Relaxed structures from a DFT study of HfCl4 adsorbed on Si-terminated HfSi(210) (axes b < c < a)

They can include metastable forms and reference structures, such as a clean host or a free molecule. Learned potentials proposed many of the starting structures, and made any amorphous part.

A slab (Cl4Hf25Si24), relaxed in rev-vdW-DF2 with the first 20 atoms held:
53
Lattice="11.48 0 0 -4.7718 9.3161 0 0 0 22.5" pbc="T T F"
Si 0.788 1.233 6
Si 4.815 4.577 6
Si -1.598 5.891 6
Si 2.429 9.235 6
Hf 9.566 1.217 6.156
Hf 3.223 2.393 6.156
Hf 7.18 5.875 6.156
Hf 0.837 7.051 6.156
Hf 6.514 2.595 6.669
Hf 0.172 3.771 6.669
Hf 4.129 7.253 6.669
Hf -2.214 8.428 6.669
Si 4.923 0.411 6.825
Si 8.95 3.754 6.825
Si 2.537 5.069 6.825
Si 6.564 8.412 6.825
Si 2.329 3.303 8.543
Si 7.395 4.618 8.543
Si -0.057 7.961 8.543
Si 5.009 9.276 8.543
Hf 0.737 1.109 8.746
Hf 4.689 4.623 8.75
Hf 2.307 9.256 8.737
Hf -1.655 5.768 8.754
Hf 4.04 1.342 9.239
Hf 9.192 2.473 9.223
Hf 1.634 6.001 9.223
Hf 6.789 7.143 9.236
Si 0.071 3.766 9.34
Si -2.315 8.422 9.343
Si 6.478 2.515 9.386
Si 4.062 7.183 9.392
Si 4.927 3.342 11.174
Hf 2.229 3.354 11.189
Hf -0.163 7.995 11.173
Hf 4.984 9.193 11.172
Si -0.134 2.077 11.321
Hf 7.35 4.503 11.344
Si -2.553 6.737 11.34
Si 2.551 7.97 11.327
Hf 1.568 0.072 11.619
Hf -0.819 4.732 11.617
Hf 6.724 1.217 11.752
Hf 4.313 5.871 11.762
Si 3.943 1.232 12.047
Si 9.092 2.482 11.989
Si 1.527 5.876 12.014
Si 6.638 7.24 11.998
Hf 5.169 3.254 13.822
Cl 7.312 4.498 14.061
Cl 6.674 1.27 14.29
Cl 4.262 5.59 14.267
Cl 3.583 2.465 15.384

A slab (Cl4Hf25Si24), relaxed in rev-vdW-DF2 with the first 20 atoms held:
53
Lattice="11.48 0 0 -4.7718 9.3161 0 0 0 22.5" pbc="T T F"
Si 0.788 1.233 6
Si 4.815 4.577 6
Si -1.598 5.891 6
Si 2.429 9.235 6
Hf 9.566 1.217 6.156
Hf 3.223 2.393 6.156
Hf 7.18 5.875 6.156
Hf 0.837 7.051 6.156
Hf 6.514 2.595 6.669
Hf 0.172 3.771 6.669
Hf 4.129 7.253 6.669
Hf -2.214 8.428 6.669
Si 4.923 0.411 6.825
Si 8.95 3.754 6.825
Si 2.537 5.069 6.825
Si 6.564 8.412 6.825
Si 2.329 3.303 8.543
Si 7.395 4.618 8.543
Si -0.057 7.961 8.543
Si 5.009 9.276 8.543
Hf 0.737 1.108 8.746
Hf 2.307 9.256 8.737
Hf 4.689 4.623 8.75
Hf -1.655 5.768 8.754
Hf 4.041 1.342 9.239
Hf 9.192 2.473 9.223
Hf 1.634 6.001 9.223
Hf 6.79 7.143 9.235
Si 0.071 3.766 9.34
Si -2.315 8.422 9.343
Si 6.478 2.515 9.386
Si 4.062 7.183 9.392
Si 4.927 3.342 11.175
Hf 2.229 3.354 11.188
Hf -0.163 7.995 11.173
Hf 4.984 9.194 11.172
Si -0.134 2.077 11.322
Hf 7.35 4.503 11.344
Si -2.553 6.737 11.339
Si 2.551 7.971 11.327
Hf 1.568 0.072 11.619
Hf -0.819 4.732 11.618
Hf 6.725 1.217 11.753
Hf 4.313 5.871 11.761
Si 3.944 1.232 12.047
Si 9.093 2.482 11.989
Si 1.528 5.876 12.013
Si 6.638 7.24 11.997
Hf 5.172 3.251 13.825
Cl 7.315 4.498 14.063
Cl 6.679 1.268 14.291
Cl 4.263 5.587 14.266
Cl 3.586 2.462 15.386

A slab (Cl4Hf25Si24), relaxed in rev-vdW-DF2 with the first 20 atoms held:
53
Lattice="11.48 0 0 -4.7718 9.3161 0 0 0 22.5" pbc="T T F"
Si 0.788 1.233 6
Si 4.815 4.577 6
Si -1.598 5.891 6
Si 2.429 9.235 6
Hf 9.566 1.217 6.156
Hf 3.223 2.393 6.156
Hf 7.18 5.875 6.156
Hf 0.837 7.051 6.156
Hf 6.514 2.595 6.669
Hf 0.172 3.771 6.669
Hf 4.129 7.253 6.669
Hf -2.214 8.428 6.669
Si 4.923 0.411 6.825
Si 8.95 3.754 6.825
Si 2.537 5.069 6.825
Si 6.564 8.412 6.825
Si 2.329 3.303 8.543
Si 7.395 4.618 8.543
Si -0.057 7.961 8.543
Si 5.009 9.276 8.543
Hf 4.69 4.623 8.745
Hf 0.739 1.108 8.75
Hf -1.643 5.768 8.76
Hf 2.298 9.275 8.751
Hf 4.028 1.342 9.194
Hf 9.178 2.479 9.245
Hf 1.641 6 9.223
Hf 6.793 7.143 9.238
Si 0.078 3.756 9.344
Si 4.062 7.19 9.347
Si 6.457 2.523 9.394
Si -2.311 8.42 9.396
Hf 2.242 3.37 11.159
Hf 7.388 4.534 11.185
Hf 4.991 9.184 11.184
Si -0.138 2.074 11.322
Si 4.984 3.386 11.29
Si -2.55 6.727 11.326
Hf -0.158 7.966 11.291
Si 2.566 7.99 11.323
Hf -0.79 4.739 11.625
Hf 4.345 5.912 11.616
Hf 1.571 0.068 11.805
Hf 6.735 1.246 11.808
Si 3.962 1.262 11.82
Si 9.074 2.552 12.049
Si 1.636 5.831 11.994
Si 6.638 7.165 12.03
Cl -0.148 7.562 14.123
Hf 4.094 0.602 14.226
Cl 6.591 1.035 14.351
Cl -3.112 9.276 14.358
Cl 3.725 2.372 15.736

A slab (Cl4Hf25Si24), relaxed in rev-vdW-DF2 with the first 20 atoms held:
53
Lattice="11.48 0 0 -4.7718 9.3161 0 0 0 22.5" pbc="T T F"
Si 0.788 1.233 6
Si 4.815 4.577 6
Si -1.598 5.891 6
Si 2.429 9.235 6
Hf 9.566 1.217 6.156
Hf 3.223 2.393 6.156
Hf 7.18 5.875 6.156
Hf 0.837 7.051 6.156
Hf 6.514 2.595 6.669
Hf 0.172 3.771 6.669
Hf 4.129 7.253 6.669
Hf -2.214 8.428 6.669
Si 4.923 0.411 6.825
Si 8.95 3.754 6.825
Si 2.537 5.069 6.825
Si 6.564 8.412 6.825
Si 2.329 3.303 8.543
Si 7.395 4.618 8.543
Si -0.057 7.961 8.543
Si 5.009 9.276 8.543
Hf 0.748 1.103 8.741
Hf 4.684 4.618 8.762
Hf -1.642 5.764 8.752
Hf 2.305 9.265 8.754
Hf 4.04 1.344 9.229
Hf 9.186 2.487 9.226
Hf 1.645 6.014 9.223
Hf 6.791 7.137 9.242
Si 0.088 3.766 9.349
Si -2.308 8.415 9.343
Si 6.469 2.514 9.391
Si 4.074 7.183 9.405
Si -0.172 2.07 11.248
Si 4.907 3.322 11.21
Hf 7.364 4.534 11.176
Hf -0.146 7.959 11.156
Hf 4.986 9.191 11.193
Hf 2.205 3.341 11.281
Si -2.546 6.728 11.326
Si 2.569 8.015 11.357
Hf 1.536 0.053 11.614
Hf -0.8 4.751 11.631
Hf 6.721 1.304 11.81
Hf 4.355 5.861 11.802
Si 3.957 1.104 11.961
Si 9.094 2.551 12.018
Si 1.571 5.929 12.009
Si 6.66 7.208 12.051
Cl 1.81 3.217 13.934
Hf 4.276 2.81 13.95
Cl 6.66 2.012 14.291
Cl 4.584 5.256 14.325
Cl 3.809 1.484 15.847
